Relaxed structures: Fm-3m HfN(100) on P42/mnm IrO2(110)

2 cells of HfN(100) on 1 of IrO2(110), with [011] along [001]; the film is strained by −1.0% and −1.0% in the plane and +0.5% along its normal. The learned potential PET-MAD placed the film on the substrate, for up to three pairs of terminations. DFT then relaxed up to 6 Å on each side of the interface, with the rest of the substrate held and the rest of the film rigid, and the same atoms of each slab alone.

The interface (12 Hf, 8 Ir, 12 N and 16 O atoms), relaxed in r2SCAN+rVV10:
48
Lattice="3.1588 0 0 0 6.3217 0 0 0 38.4" pbc="T T F"
O 3.158 0.018 6.585
Ir 1.58 0.017 7.733
O 1.579 1.975 7.698
O 1.58 4.38 7.693
Ir 0 3.179 7.818
O 3.158 0.012 8.984
O 3.158 3.142 9.735
O 1.579 1.211 10.93
Ir 1.579 3.159 10.933
O 1.58 5.105 10.922
Ir 0 6.32 10.928
O 0 3.161 12.153
O 0 0 12.896
Ir 1.579 0.016 14.113
O 1.58 1.957 14.069
Ir 0.001 3.164 14.095
O 1.58 4.383 14.105
O 0 0.077 15.304
O 0.001 3.042 16.02
O 1.58 5.074 16.984
Ir 1.58 3.115 17.219
Ir 0.001 6.138 17.602
O 1.58 1.139 18.061
O 0.001 3.157 18.466
Hf 0.001 1.442 19.755
Hf 0.001 4.665 19.918
N 1.58 3.013 20.468
N 1.58 6.169 20.457
Hf 1.58 3.016 22.528
N 0.001 1.44 22.608
N 0.001 4.606 22.582
Hf 1.58 6.186 22.559
Hf 0.001 1.445 24.906
N 1.58 3.023 24.885
Hf 0.001 4.604 24.901
N 1.58 6.187 24.885
N 0.002 1.443 27.167
Hf 1.581 3.024 27.167
N 0.002 4.604 27.167
Hf 1.581 6.185 27.167
Hf 0.003 1.442 29.425
N 1.584 3.023 29.441
Hf 0.003 4.603 29.425
N 1.584 6.184 29.441
Hf 1.586 3.023 31.59
Hf 1.586 6.184 31.59
N 0.008 1.443 31.803
N 0.008 4.604 31.803

The strained slab of Fm-3m HfN(100) alone (12 Hf and 12 N atoms), relaxed in r2SCAN+rVV10:
24
Lattice="3.1588 0 0 0 6.3217 0 0 0 25.6" pbc="T T F"
N 1.582 3.038 7.053
N 1.582 6.199 7.053
Hf 0.003 1.458 7.242
Hf 0.003 4.619 7.242
N 0.002 1.458 9.357
Hf 1.582 3.038 9.431
N 0.002 4.619 9.357
Hf 1.582 6.199 9.431
Hf 0.002 1.458 11.605
Hf 0.002 4.619 11.605
N 1.582 3.038 11.712
N 1.582 6.199 11.712
N 0.002 1.457 13.927
Hf 1.582 3.038 13.927
N 0.002 4.618 13.927
Hf 1.582 6.199 13.927
Hf 0.004 1.456 16.185
N 1.585 3.037 16.201
Hf 0.004 4.617 16.185
N 1.585 6.198 16.201
Hf 1.587 3.037 18.35
Hf 1.587 6.198 18.35
N 0.008 1.457 18.563
N 0.008 4.618 18.563
